Relaxed structures from a DFT study of a single Ir adatom at an A step (with a square microfacet), with Cu in every second site of its edge, of Ir(111)

They can include metastable forms and reference structures, such as a clean host or a free molecule. Learned potentials proposed many of the starting structures, and made any amorphous part.

A clean slab (Cu2Ir78), relaxed in r2SCAN+rVV10 with the first 40 atoms held:
80
Lattice="10.8442 0 0 0 11.1779 0 0 0 24.3" pbc="T T F"
Ir 0 1.315 2
Ir 2.711 1.315 2
Ir 5.422 1.315 2
Ir 8.133 1.315 2
Ir 1.356 10.192 2.465
Ir 4.067 10.192 2.465
Ir 6.778 10.192 2.465
Ir 9.489 10.192 2.465
Ir 0 7.89 2.93
Ir 2.711 7.89 2.93
Ir 5.422 7.89 2.93
Ir 8.133 7.89 2.93
Ir 1.356 5.589 3.395
Ir 4.067 5.589 3.395
Ir 6.778 5.589 3.395
Ir 9.489 5.589 3.395
Ir 0 3.288 3.86
Ir 2.711 3.288 3.86
Ir 5.422 3.288 3.86
Ir 8.133 3.288 3.86
Ir 1.356 0.986 4.325
Ir 4.067 0.986 4.325
Ir 6.778 0.986 4.325
Ir 9.489 0.986 4.325
Ir 0 9.863 4.79
Ir 2.711 9.863 4.79
Ir 5.422 9.863 4.79
Ir 8.133 9.863 4.79
Ir 1.356 7.562 5.255
Ir 4.067 7.562 5.255
Ir 6.778 7.562 5.255
Ir 9.489 7.562 5.255
Ir 0 5.26 5.719
Ir 2.711 5.26 5.719
Ir 5.422 5.26 5.719
Ir 8.133 5.26 5.719
Ir 1.356 2.959 6.184
Ir 4.067 2.959 6.184
Ir 6.778 2.959 6.184
Ir 9.489 2.959 6.184
Ir 0 0.666 6.636
Ir 2.711 0.666 6.636
Ir 5.422 0.666 6.636
Ir 8.133 0.666 6.636
Ir 1.356 9.552 7.071
Ir 4.067 9.552 7.078
Ir 6.778 9.552 7.071
Ir 9.489 9.552 7.078
Ir 2.714 7.263 7.553
Ir 5.42 7.263 7.553
Ir 8.136 7.263 7.553
Ir 10.842 7.263 7.553
Ir 1.356 4.951 7.984
Ir 4.067 4.952 7.996
Ir 6.778 4.951 7.984
Ir 9.489 4.952 7.996
Ir 0.001 2.616 8.466
Ir 2.71 2.616 8.466
Ir 5.423 2.616 8.466
Ir 8.132 2.616 8.466
Ir 1.356 0.325 9.026
Ir 4.067 0.321 8.977
Ir 6.778 0.325 9.026
Ir 9.489 0.321 8.977
Ir 0.01 9.222 9.361
Ir 2.701 9.222 9.361
Ir 5.432 9.222 9.361
Ir 8.123 9.222 9.361
Ir 1.356 6.907 9.825
Ir 4.067 6.904 9.835
Ir 6.778 6.907 9.825
Ir 9.489 6.904 9.835
Ir 0.009 4.654 10.264
Ir 2.703 4.654 10.264
Ir 5.431 4.654 10.264
Ir 8.125 4.654 10.264
Ir 1.356 2.439 10.664
Cu 4.067 2.426 10.668
Ir 6.778 2.439 10.664
Cu 9.489 2.426 10.668

A clean slab (Cu2Ir78), relaxed in PBEsol with the first 40 atoms held:
80
Lattice="10.834 0 0 0 11.1674 0 0 0 24.2772" pbc="T T F"
Ir 0 1.314 1.998
Ir 2.708 1.314 1.998
Ir 5.417 1.314 1.998
Ir 8.125 1.314 1.998
Ir 1.354 10.182 2.463
Ir 4.063 10.182 2.463
Ir 6.771 10.182 2.463
Ir 9.48 10.182 2.463
Ir 0 7.883 2.927
Ir 2.708 7.883 2.927
Ir 5.417 7.883 2.927
Ir 8.125 7.883 2.927
Ir 1.354 5.584 3.392
Ir 4.063 5.584 3.392
Ir 6.771 5.584 3.392
Ir 9.48 5.584 3.392
Ir 0 3.284 3.856
Ir 2.708 3.284 3.856
Ir 5.417 3.284 3.856
Ir 8.125 3.284 3.856
Ir 1.354 0.985 4.321
Ir 4.063 0.985 4.321
Ir 6.771 0.985 4.321
Ir 9.48 0.985 4.321
Ir 0 9.854 4.785
Ir 2.708 9.854 4.785
Ir 5.417 9.854 4.785
Ir 8.125 9.854 4.785
Ir 1.354 7.554 5.25
Ir 4.063 7.554 5.25
Ir 6.771 7.554 5.25
Ir 9.48 7.554 5.25
Ir 0 5.255 5.714
Ir 2.708 5.255 5.714
Ir 5.417 5.255 5.714
Ir 8.125 5.255 5.714
Ir 1.354 2.956 6.179
Ir 4.063 2.956 6.179
Ir 6.771 2.956 6.179
Ir 9.48 2.956 6.179
Ir 0.001 0.665 6.63
Ir 2.708 0.665 6.63
Ir 5.418 0.665 6.63
Ir 8.125 0.665 6.63
Ir 1.354 9.541 7.066
Ir 4.063 9.542 7.074
Ir 6.771 9.541 7.066
Ir 9.48 9.542 7.074
Ir 2.711 7.254 7.543
Ir 5.415 7.254 7.543
Ir 8.128 7.254 7.543
Ir 10.832 7.254 7.543
Ir 1.354 4.946 7.978
Ir 4.063 4.945 7.989
Ir 6.771 4.946 7.978
Ir 9.48 4.945 7.989
Ir 0 2.614 8.457
Ir 2.708 2.614 8.457
Ir 5.417 2.614 8.457
Ir 8.125 2.614 8.457
Ir 1.354 0.326 9.011
Ir 4.063 0.32 8.964
Ir 6.771 0.326 9.011
Ir 9.48 0.32 8.964
Ir 0.009 9.211 9.351
Ir 2.699 9.211 9.351
Ir 5.426 9.211 9.351
Ir 8.116 9.211 9.351
Ir 1.354 6.904 9.813
Ir 4.063 6.901 9.823
Ir 6.771 6.904 9.813
Ir 9.48 6.901 9.823
Ir 0.009 4.652 10.253
Ir 2.7 4.652 10.253
Ir 5.426 4.652 10.253
Ir 8.117 4.652 10.253
Ir 1.354 2.442 10.652
Cu 4.063 2.433 10.656
Ir 6.771 2.442 10.652
Cu 9.48 2.433 10.656

A clean slab (Cu2Ir78), relaxed in RPBE with the first 40 atoms held:
80
Lattice="10.9924 0 0 0 11.3307 0 0 0 24.6322" pbc="T T F"
Ir 0 1.333 2.027
Ir 2.748 1.333 2.027
Ir 5.496 1.333 2.027
Ir 8.244 1.333 2.027
Ir 1.374 10.331 2.499
Ir 4.122 10.331 2.499
Ir 6.87 10.331 2.499
Ir 9.618 10.331 2.499
Ir 0 7.998 2.97
Ir 2.748 7.998 2.97
Ir 5.496 7.998 2.97
Ir 8.244 7.998 2.97
Ir 1.374 5.665 3.441
Ir 4.122 5.665 3.441
Ir 6.87 5.665 3.441
Ir 9.618 5.665 3.441
Ir 0 3.333 3.913
Ir 2.748 3.333 3.913
Ir 5.496 3.333 3.913
Ir 8.244 3.333 3.913
Ir 1.374 1 4.384
Ir 4.122 1 4.384
Ir 6.87 1 4.384
Ir 9.618 1 4.384
Ir 0 9.998 4.855
Ir 2.748 9.998 4.855
Ir 5.496 9.998 4.855
Ir 8.244 9.998 4.855
Ir 1.374 7.665 5.326
Ir 4.122 7.665 5.326
Ir 6.87 7.665 5.326
Ir 9.618 7.665 5.326
Ir 0 5.332 5.798
Ir 2.748 5.332 5.798
Ir 5.496 5.332 5.798
Ir 8.244 5.332 5.798
Ir 1.374 2.999 6.269
Ir 4.122 2.999 6.269
Ir 6.87 2.999 6.269
Ir 9.618 2.999 6.269
Ir 0.001 0.676 6.722
Ir 2.748 0.676 6.722
Ir 5.497 0.676 6.722
Ir 8.244 0.676 6.722
Ir 1.374 9.682 7.164
Ir 4.122 9.682 7.171
Ir 6.87 9.682 7.164
Ir 9.618 9.682 7.171
Ir 2.751 7.361 7.65
Ir 5.494 7.361 7.65
Ir 8.247 7.361 7.65
Ir 10.99 7.361 7.65
Ir 1.374 5.018 8.089
Ir 4.122 5.017 8.103
Ir 6.87 5.018 8.089
Ir 9.618 5.017 8.103
Ir 0.001 2.648 8.582
Ir 2.748 2.648 8.582
Ir 5.497 2.648 8.582
Ir 8.244 2.648 8.582
Ir 1.374 0.33 9.143
Ir 4.122 0.319 9.089
Ir 6.87 0.33 9.143
Ir 9.618 0.319 9.089
Ir 0.01 9.348 9.483
Ir 2.738 9.348 9.483
Ir 5.506 9.348 9.483
Ir 8.234 9.348 9.483
Ir 1.374 7.007 9.954
Ir 4.122 7.002 9.964
Ir 6.87 7.007 9.954
Ir 9.618 7.002 9.964
Ir 0.011 4.729 10.401
Ir 2.737 4.729 10.401
Ir 5.507 4.729 10.401
Ir 8.233 4.729 10.401
Ir 1.374 2.487 10.812
Cu 4.122 2.464 10.844
Ir 6.87 2.487 10.812
Cu 9.618 2.464 10.844
